Relaxed surfaces of BeGaBO4 (R3)

Miller indices refer to the conventional cell with roughly a = 12.5 Å, c = 8.3 Å. A slab's termination, or an adsorbate's site, needn't be the most stable one. Unless it was free, the lattice is the bulk crystal's, which may come from another functional.

A (11-20) slab (12 B, 12 Be, 12 Ga and 48 O atoms), relaxed in r2SCAN with the first 36 atoms held:
84
Lattice="7.7296 0 0 2.9652 7.7438 0 0 0 25.3191" pbc="T T F"
Be 2.95 1.135 10.596
Ga 3.864 3.739 10.643
B 4.815 6.35 10.706
B 5.514 0.163 10.877
Ga 7.515 5.3 10.948
Be 6.531 2.723 11.038
O 6.635 1.111 11.199
O 8.783 6.557 11.356
O 4.248 0.668 11.46
O 1.814 1.857 11.62
O 7.814 3.584 11.59
O 2.382 4.249 11.6
O 5.93 5.944 11.595
O 3.669 6.641 11.584
O 5.198 3.264 11.801
Be 2.324 5.837 12.036
Ga 0.481 0.643 12.067
B 1.451 3.23 12.098
Be 5.865 5.938 13.221
Ga 3.96 0.742 13.264
B 5.026 3.309 13.272
O 1.401 3.244 13.576
O 9.809 5.944 13.637
O 3.869 2.519 13.697
O 4.895 4.737 13.725
O 5.454 7.447 13.717
O 0.307 0.704 13.894
O 6.235 2.699 13.85
O 7.405 5.635 13.851
O 5.447 0.115 14.143
Ga 7.569 3.849 14.33
B 8.591 6.415 14.331
Be 6.613 1.236 14.464
Be 2.567 2.785 14.607
B 1.48 0.259 14.678
Ga 3.474 5.417 14.709
O 4.296 2.145 7.313
O 6.813 7.152 7.343
O 7.752 3.469 7.399
O 7.196 0.852 7.504
Be 8.239 2.018 7.476
O 9.226 6.417 7.451
B 10.334 7.21 7.495
O 3.834 6.637 7.562
O 1.966 1.746 7.743
O 5.627 4.595 7.672
Ga 9.063 4.642 7.85
O 2.986 4.018 7.961
Ga 5.33 7.668 8.047
B 3.213 2.541 8.075
Be 4.285 5.075 8.157
B 6.636 4.04 8.326
Be 7.818 6.755 8.341
Ga 5.583 1.588 8.378
O 7.647 5.179 9.081
O 5.338 0.101 9.429
O 6.379 2.995 9.359
O 3.44 2.298 9.574
O 4.394 5.28 9.8
O 5.188 7.576 9.939
O 2.091 1.396 15.384
O 2.96 3.926 15.644
O 4.065 6.914 15.612
O 8.792 6.182 15.794
O 6.77 1.339 16.12
O 7.406 3.953 16.167
Be 8.484 4.983 16.861
Ga 9.438 7.425 16.996
B 3.06 4.049 17.141
Ga 2.031 1.464 17.242
B 7.146 2.166 17.2
Ga 6.01 4.449 17.335
O 4.306 4.96 17.36
Be 4.135 6.58 17.36
O 3.416 2.625 17.642
O 1.927 4.55 17.688
O 4.827 0.329 17.837
O 5.507 7.471 17.776
Be 4.711 1.899 17.87
O 8.268 2.134 17.898
O 6.011 2.703 17.922
O 7.172 5.781 17.895
B 6.811 7.099 17.861
O 2.997 7.181 18.115

A (01-12) slab (18 B, 18 Be, 18 Ga and 72 O atoms), relaxed in r2SCAN with the first 47 atoms held:
126
Lattice="7.7296 0 0 0 12.5028 0 0 0 25.6353" pbc="T T F"
O 1.066 6.402 10.667
B 3.833 3.688 10.842
O 3.784 2.21 10.856
B 7.408 2.514 10.921
O 7.58 3.985 10.876
O 2.467 4.196 11.196
O 2.489 8.321 11.187
O 2.24 12.106 11.318
Ga 6.247 5.143 11.351
Ga 2.222 1.456 11.461
O 5.303 0.114 11.58
O 5.447 7.895 11.599
B 5.514 11.16 11.647
B 1.48 7.36 11.743
O 4.764 4.186 11.861
Ga 0.481 9.971 12.127
O 0.307 8.143 12.188
Ga 3.96 8.773 12.226
O 4.248 10.578 12.152
O 7.278 2.061 12.349
O 6.635 10.839 12.595
Be 2.95 11.442 12.619
Be 6.613 7.574 12.72
Ga 2.168 4.838 12.913
O 6.815 5.984 12.875
O 2.106 6.673 12.878
Ga 5.856 1.077 13.029
O 2.058 1.935 13.247
O 1.814 10.417 13.341
Be 4.706 3.75 13.45
Be 0.517 2.565 13.55
O 4.462 2.149 13.557
O 0.583 4.191 13.556
O 3.431 12.489 13.786
B 3.244 1.455 14.027
B 7.198 5.08 13.962
O 3.869 8.34 14.003
O 3.436 4.43 14.169
O 6.235 8.187 14.183
Be 6.531 10.999 14.207
O 6.052 4.202 14.253
Be 2.567 7.43 14.269
O 6.414 0.15 14.539
O 1.401 8.462 14.728
B 1.451 9.94 14.714
O 5.198 10.237 14.748
B 5.026 8.765 14.793
O 5.351 8.537 6.961
B 5.634 9.806 7.318
O 4.796 2.308 7.425
O 4.742 10.82 7.354
O 4.063 5.695 7.668
O 0.075 6.311 7.715
O 7.694 1.289 7.762
Ga 3.979 7.563 7.809
O 6.985 10.239 7.863
Ga 7.656 11.953 7.996
O 6.609 4.328 8.11
B 0.068 5.046 8.107
B 3.891 1.624 8.161
O 2.607 2.157 8.156
Ga 2.983 4.146 8.191
Ga 6.388 2.494 8.294
O 2.248 8.114 8.451
O 1.233 4.472 8.694
Be 1.28 1.394 8.831
Be 5.218 5.22 8.772
O 4.324 0.601 9.017
O 1.474 12.247 8.952
Ga 0.659 7.382 9.072
Ga 4.387 11.25 9.075
O 4.252 4.122 9.511
O 4.488 8.236 9.475
Be 7.015 9.909 9.613
O 6.904 8.351 9.653
Be 2.951 8.804 9.739
O 2.888 10.441 9.659
O 5.803 6.216 9.879
O 6.263 2.098 10.095
B 1.81 11.33 10.093
B 5.645 7.689 10.167
O 5.78 10.75 10.218
O 0.897 1.941 10.278
O 0.631 10.492 10.341
Be 1.189 4.753 10.432
Be 4.966 1.236 10.478
O 0.154 2.001 14.988
O 0.076 10.442 15.04
O 7.617 5.861 15.128
Ga 3.824 11.401 15.2
Ga 7.578 7.654 15.286
O 3.035 1.637 15.467
B 3.219 4.947 15.541
O 3.028 6.435 15.452
B 6.866 1.131 15.602
O 2.386 10.419 15.701
O 5.709 1.884 16.03
Ga 5.916 3.722 16.091
O 1.983 4.424 16.061
O 4.889 8.363 16.234
Ga 1.313 2.734 16.281
O 4.31 4.56 16.472
Be 0.632 5.199 16.527
Be 4.309 1.307 16.597
O 7.512 0.412 16.706
O 4.568 12.133 16.695
Ga 7.556 11.074 16.781
O 7.507 3.926 16.914
O 7.409 8.416 17.037
Ga 3.439 7.335 17.059
Be 5.949 8.937 17.206
O 0.951 6.47 17.423
B 0.9 7.777 17.495
Be 2.334 10.214 17.521
O 2.015 8.574 17.609
O 6.018 10.446 17.615
B 4.728 11.056 17.568
Be 1.073 0.404 17.675
O 1.681 1.808 17.894
O 1.259 11.344 17.886
Be 3.741 4.855 18.035
O 4.045 1.716 18.063
O 3.753 10.375 18.107
B 2.958 2.438 18.313
O 3.959 6.31 18.378
O 2.957 3.719 18.684

A (01-12) slab (18 B, 18 Be, 18 Ga and 72 O atoms), relaxed in r2SCAN with the first 47 atoms held:
126
Lattice="7.7296 0 0 0 12.5028 0 0 0 25.6353" pbc="T T F"
O 1.066 6.402 10.667
B 3.833 3.688 10.842
O 3.784 2.21 10.856
B 7.408 2.514 10.921
O 7.58 3.985 10.876
O 2.467 4.196 11.196
O 2.489 8.321 11.187
O 2.24 12.106 11.318
Ga 6.247 5.143 11.351
Ga 2.222 1.456 11.461
O 5.303 0.114 11.58
O 5.447 7.895 11.599
B 5.514 11.16 11.647
B 1.48 7.36 11.743
O 4.764 4.186 11.861
Ga 0.481 9.971 12.127
O 0.307 8.143 12.188
Ga 3.96 8.773 12.226
O 4.248 10.578 12.152
O 7.278 2.061 12.349
O 6.635 10.839 12.595
Be 2.95 11.442 12.619
Be 6.613 7.574 12.72
Ga 2.168 4.838 12.913
O 6.815 5.984 12.875
O 2.106 6.673 12.878
Ga 5.856 1.077 13.029
O 2.058 1.935 13.247
O 1.814 10.417 13.341
Be 4.706 3.75 13.45
Be 0.517 2.565 13.55
O 4.462 2.149 13.557
O 0.583 4.191 13.556
O 3.431 12.489 13.786
B 3.244 1.455 14.027
B 7.198 5.08 13.962
O 3.869 8.34 14.003
O 3.436 4.43 14.169
O 6.235 8.187 14.183
Be 6.531 10.999 14.207
O 6.052 4.202 14.253
Be 2.567 7.43 14.269
O 6.414 0.15 14.539
O 1.401 8.462 14.728
B 1.451 9.94 14.714
O 5.198 10.237 14.748
B 5.026 8.765 14.793
O 5.35 8.522 6.96
B 5.636 9.791 7.322
O 4.801 2.31 7.428
O 4.737 10.801 7.355
O 4.06 5.689 7.669
O 0.074 6.313 7.716
O 7.713 1.306 7.758
Ga 3.977 7.558 7.809
O 6.981 10.223 7.869
Ga 7.716 11.94 7.887
O 6.609 4.329 8.114
B 0.067 5.048 8.108
B 3.895 1.626 8.163
O 2.612 2.162 8.16
Ga 2.984 4.143 8.197
Ga 6.397 2.49 8.291
O 2.248 8.113 8.452
O 1.235 4.475 8.695
Be 1.274 1.391 8.832
Be 5.221 5.217 8.772
O 1.474 12.246 8.949
O 4.326 0.601 9.017
Ga 0.656 7.386 9.071
Ga 4.394 11.249 9.073
O 4.252 4.123 9.515
O 4.488 8.233 9.475
Be 7.017 9.92 9.606
O 6.904 8.354 9.658
Be 2.951 8.807 9.737
O 2.891 10.442 9.657
O 5.805 6.216 9.88
O 6.263 2.1 10.096
B 1.808 11.329 10.087
B 5.647 7.691 10.165
O 5.777 10.745 10.224
O 0.897 1.942 10.281
O 0.635 10.489 10.344
Be 1.188 4.754 10.429
Be 4.968 1.235 10.474
O 0.153 2 14.989
O 0.075 10.44 15.043
O 7.618 5.859 15.132
Ga 3.823 11.398 15.196
Ga 7.579 7.654 15.282
O 3.034 1.638 15.47
B 3.22 4.947 15.538
O 3.028 6.433 15.453
B 6.866 1.129 15.601
O 2.385 10.418 15.704
O 5.709 1.883 16.034
Ga 5.923 3.72 16.086
O 1.988 4.422 16.066
O 4.89 8.362 16.236
Ga 1.32 2.729 16.272
O 4.315 4.56 16.471
Be 0.635 5.197 16.528
Be 4.31 1.302 16.595
O 7.513 0.412 16.707
O 4.567 12.131 16.693
Ga 7.557 11.074 16.781
O 7.511 3.922 16.914
O 7.408 8.407 17.038
Ga 3.438 7.338 17.055
Be 5.952 8.936 17.204
O 0.957 6.464 17.431
B 0.9 7.771 17.497
Be 2.335 10.213 17.515
O 2.014 8.571 17.608
O 6.02 10.444 17.614
B 4.728 11.053 17.566
Be 1.072 0.402 17.675
O 1.681 1.808 17.897
O 1.26 11.344 17.888
Be 3.747 4.849 18.026
O 4.041 1.702 18.068
O 3.753 10.371 18.104
B 2.954 2.428 18.314
O 3.961 6.306 18.372
O 2.973 3.709 18.685

A (0001) slab (24 B, 24 Be, 24 Ga and 96 O atoms), relaxed in r2SCAN with the first 78 atoms held:
168
Lattice="12.5028 0 0 6.2514 10.8278 0 0 0 24.0018" pbc="T T F"
O 7.915 2.19 9.767
O 4.19 2.878 9.767
O 6.648 5.76 9.767
Be 2.501 0.083 9.876
Ga 5.175 1.307 9.894
Be 11.18 2.124 9.876
O 10.611 3.644 9.888
Ga 8.784 3.828 9.894
B 11.395 4.899 9.892
Ga 4.796 5.693 9.894
B 15.066 7.419 9.892
O 16.544 7.367 9.888
Be 5.073 8.62 9.876
B 11.048 9.338 9.892
O 10.354 10.644 9.888
O 12.77 2.258 10.093
O 8.073 9.467 10.093
O 16.665 9.931 10.093
O 2.049 1.052 11.108
O 10.567 1.249 11.108
O 6.138 8.527 11.108
Be 7.755 1.516 11.236
B 13.674 2.226 11.245
Be 3.687 3.354 11.236
O 12.081 5.077 11.176
Ga 13.916 5.123 11.23
Be 7.312 5.958 11.236
Ga 9.981 7.042 11.23
O 14.568 7.924 11.176
B 7.594 8.7 11.245
O 10.86 8.654 11.176
Ga 13.611 9.491 11.23
B 16.241 10.729 11.245
O 8.517 0.078 11.264
O 2.06 3.413 11.264
O 8.177 7.337 11.264
O 6.101 1.288 11.504
O 8.337 4.64 11.504
O 4.316 4.9 11.504
O 12.9 2.151 12.531
O 4.182 2.431 12.498
O 8.307 2.406 12.498
O 6.265 5.991 12.498
O 7.915 9.409 12.531
O 16.693 10.096 12.531
Be 11.324 5.011 12.64
Be 15.004 7.302 12.64
Be 11.18 9.343 12.64
O 4.359 0.035 12.652
Ga 2.532 0.219 12.658
B 5.143 1.29 12.656
Ga 11.047 2.083 12.658
B 8.815 3.809 12.656
O 10.293 3.758 12.652
B 4.797 5.729 12.656
O 4.102 7.035 12.652
Ga 5.175 8.525 12.658
O 14.324 5.858 12.857
O 10.414 6.321 12.857
O 12.77 9.476 12.857
O 5.829 1.468 13.941
O 8.317 4.314 13.941
O 12.389 4.918 13.872
O 4.608 5.045 13.941
O 14.552 8.27 13.872
O 10.567 8.467 13.872
Ga 7.665 1.513 13.994
Be 13.564 2.349 14
Ga 3.73 3.433 13.994
O 14.428 3.728 14.029
B 13.845 5.091 14.009
Ga 7.36 5.881 13.994
B 9.989 7.12 14.009
O 8.517 7.296 14.029
Be 7.755 8.735 14
B 13.674 9.445 14.009
O 14.563 10.631 14.029
Be 16.19 10.572 14
O 10.502 3.705 7.003
O 13.675 5.883 7.011
O 10.76 6.871 7.011
O 16.546 7.242 7.003
O 13.073 8.902 7.011
O 10.461 10.708 7.003
O 12.559 2.565 7.065
O 8.445 9.497 7.065
O 16.505 9.594 7.065
Ga 11.78 5.362 7.159
Ga 14.472 7.521 7.159
Ga 11.256 8.773 7.159
Be 4.921 1.373 7.325
O 8.209 2.245 7.336
O 4.091 2.596 7.336
Be 8.853 3.576 7.325
Be 4.98 5.879 7.325
O 6.454 5.987 7.336
B 11.262 2.591 7.412
B 17.13 8.458 7.412
B 9.116 10.606 7.412
O 2.235 0.663 8.342
O 6.137 1.308 8.303
O 10.811 1.604 8.342
O 8.301 4.661 8.303
O 4.316 4.859 8.303
O 5.708 8.561 8.342
O 8.147 0.113 8.436
B 7.621 1.528 8.376
Ga 13.727 2.246 8.437
B 3.764 3.464 8.376
O 2.276 3.716 8.436
B 7.369 5.836 8.376
O 8.331 6.999 8.436
Ga 7.585 8.644 8.437
Ga 16.197 10.765 8.437
Be 13.999 5.106 8.49
Be 9.926 6.979 8.49
Be 13.584 9.57 8.49
O 12.372 4.866 8.819
O 14.606 8.282 8.819
O 10.53 8.508 8.819
O 10.434 6.036 9.725
O 14.562 6.018 9.725
O 12.513 9.602 9.725
O 2.126 1.139 14.212
O 10.454 1.272 14.212
O 6.174 8.417 14.212
O 12.437 2.27 15.136
O 16.821 9.635 15.136
O 8.251 9.75 15.136
O 14.246 5.827 15.332
O 10.427 6.405 15.332
O 12.836 9.424 15.332
B 2.452 0.337 15.43
B 10.985 1.955 15.43
B 5.317 8.536 15.43
O 3.946 0.251 15.509
Be 5.009 1.436 15.545
O 10.312 3.292 15.509
Be 8.755 3.62 15.545
Ga 11.407 4.746 15.455
Be 4.991 5.772 15.545
O 4.496 7.285 15.509
Ga 15.193 7.506 15.455
Ga 10.909 9.404 15.455
O 7.995 2.195 15.67
O 4.155 2.807 15.67
O 6.604 5.826 15.67
B 7.357 1.306 16.544
B 3.704 3.803 16.544
Be 13.984 4.872 16.547
B 7.693 5.719 16.544
Be 9.73 7.109 16.547
Be 13.794 9.674 16.547
Ga 13.494 2.417 16.636
Ga 7.849 8.761 16.636
Ga 16.166 10.478 16.636
O 1.856 0.825 16.65
O 6.055 1.237 16.677
O 10.86 1.195 16.65
O 8.404 4.625 16.677
O 4.295 4.966 16.677
O 6.038 8.808 16.65
O 12.592 4.34 16.824
O 9.965 8.58 16.824
O 14.951 8.735 16.824
O 8.124 0.231 17.039
O 2.39 3.677 17.039
O 8.241 6.92 17.039

A (02-21) slab (18 B, 18 Be, 18 Ga and 72 O atoms), relaxed in r2SCAN with the first 48 atoms held:
126
Lattice="9.0921 0 0 -0.4956 9.0786 0 0 0 27.4898" pbc="T T F"
O 6.21 0.221 11.223
B 3.495 7.303 11.221
Ga 7.412 6.713 11.303
O 2.796 8.627 11.285
O 6.079 5.458 11.453
O -0.072 5.805 11.503
Be 7.804 2.842 11.813
Ga 2.607 4.614 11.825
O 1.52 1.4 12.029
Be 2.947 0.741 12.433
O 4.107 1.883 12.4
B 6.935 0.193 12.495
O 4.134 6.957 12.496
O 7.784 1.395 12.565
O 7.282 8.032 12.605
O 4.169 4.294 12.727
Be 5.077 5.623 12.719
B -0.029 5.107 12.829
O 8.024 4.056 12.869
O 1.295 4.539 13.108
Ga 0.296 1.202 13.414
B 4.235 2.986 13.382
O 6.005 0.271 13.647
O 3.008 0.001 13.897
O -0.333 6.094 13.917
Ga 4.131 8.17 13.875
Be 8.017 7.556 13.972
O 5.52 2.836 14.149
O 5.9 5.688 14.126
O 3.082 2.869 14.291
Ga 6.844 4.134 14.275
O 0.135 8.689 14.31
Be 1.638 3.614 14.429
O 0.438 2.545 14.659
Be 6.035 1.434 14.786
B 1.495 8.72 14.939
O 6.94 7.527 15.192
B 5.846 6.536 15.33
O 7.535 1.455 15.449
O 4.536 7.191 15.368
Ga 0.663 6.034 15.483
O 1.875 7.415 15.491
Ga 3.362 1.939 15.836
B 8.537 2.529 15.755
O 7.838 3.853 15.818
O 1.664 4.525 15.756
O 2.029 0.684 15.987
O 4.97 1.031 16.036
O 5.474 1.578 7.093
Be 3.883 7.423 7.626
Ga 7.188 1.208 7.678
O 5.332 6.719 7.737
O 8.213 6.817 7.68
O 8.931 0.099 7.897
O 2.84 6.211 8.038
O 3.354 8.865 7.978
O 8.489 2.481 8.096
O 2.756 3.842 8.137
B 4.903 0.869 8.204
B 2.135 5.006 8.305
B -0.306 7.848 8.29
Be 6.859 6.614 8.378
Be 0.399 1.375 8.517
O 6.084 0.273 8.821
O 0.925 5.128 9.014
Ga 4.435 5.798 9.045
O 4.204 1.689 9.345
Ga 8.607 3.926 9.27
O 0.74 7.721 9.292
Be 3.443 3.154 9.362
O 7.016 4.822 9.35
Ga 2.179 9.01 9.517
O 1.461 1.354 9.591
O 6.992 7.48 9.743
O 4.703 4.247 9.87
Be 5.708 8.322 9.984
O 4.407 7.324 10.124
Be 1.002 6.311 10.185
B 6.093 4.389 10.429
O 2.412 3.211 10.66
B 1.329 2.24 10.81
O 0.008 2.888 10.775
Ga 5.212 1.725 10.941
O 2.472 6.217 10.902
O 6.468 3.079 10.951
Ga 7.149 8.919 16.345
Be 3.264 7.164 16.354
O 6.053 5.686 16.58
Be 7.531 5.064 16.936
O 8.66 6.236 16.925
O 0.068 2.222 17.038
B 2.372 4.436 17.022
O 3.216 5.702 17.14
Be 0.972 0.869 17.241
O 3.223 3.24 17.167
O -0.398 8.613 17.265
B 5.034 0.35 17.371
O 3.506 8.338 17.419
O 5.861 8.846 17.615
B -0.238 7.317 17.928
Ga 4.821 5.402 17.972
O 1.463 4.56 18.166
O 4.684 1.305 18.426
O 7.607 4.469 18.423
Ga 0.001 3.417 18.475
O 1.098 7.199 18.566
O 1.697 0.939 18.682
Be 3.889 2.725 18.663
Be 1.934 5.891 18.825
Ga 2.326 8.615 18.819
O 7.773 7.231 18.951
Be 6.423 8.202 19.03
O 4.978 3.908 19.053
O 5.287 6.795 19.257
B 1.732 2.057 19.615
Ga 7.103 5.736 19.705
O 3.118 6.082 19.778
O 2.928 2.541 19.883
O 0.51 2.555 19.948
B 4.012 7.065 19.857
Ga 5.414 0.933 20.169
O 3.606 8.367 20.193
O 6.351 9.03 20.262
B 5.589 3.719 20.352
O 6.323 4.739 20.924
O 5.473 2.54 20.963
